Relaxed crystal structures

ErGaF6 (Fm-3m), relaxed in r2SCAN+rVV10:
{"group": "Fm-3m", "cell": {"a": 8.031}, "sites": [["Er", "4a", 0, 0, 0], ["Ga", "4b", 0.5, 0.5, 0.5], ["F", "24e", 0.2657, 0, 0]]}

CaGeF6 (Fm-3m), relaxed in r2SCAN+rVV10:
{"group": "Fm-3m", "cell": {"a": 8.057}, "sites": [["Ca", "4a", 0, 0, 0], ["Ge", "4b", 0.5, 0.5, 0.5], ["F", "24e", 0.2772, 0, 0]]}

NaSbF6 (Fm-3m), relaxed in r2SCAN+rVV10:
{"group": "Fm-3m", "cell": {"a": 8.263}, "sites": [["Na", "4a", 0, 0, 0], ["Sb", "4b", 0.5, 0.5, 0.5], ["F", "24e", 0.2714, 0, 0]]}

ErAlF6 (Fm-3m), relaxed in r2SCAN+rVV10:
{"group": "Fm-3m", "cell": {"a": 7.87}, "sites": [["Er", "4a", 0, 0, 0], ["Al", "4b", 0.5, 0.5, 0.5], ["F", "24e", 0.2712, 0, 0]]}

NaAsF6 (Fm-3m), relaxed in r2SCAN+rVV10:
{"group": "Fm-3m", "cell": {"a": 7.954}, "sites": [["Na", "4a", 0, 0, 0], ["As", "4b", 0.5, 0.5, 0.5], ["F", "24e", 0.2819, 0, 0]]}

LiSbF6 (Fm-3m), relaxed in r2SCAN+rVV10:
{"group": "Fm-3m", "cell": {"a": 7.755}, "sites": [["Li", "4a", 0, 0, 0], ["Sb", "4b", 0.5, 0.5, 0.5], ["F", "24e", 0.2566, 0, 0]]}
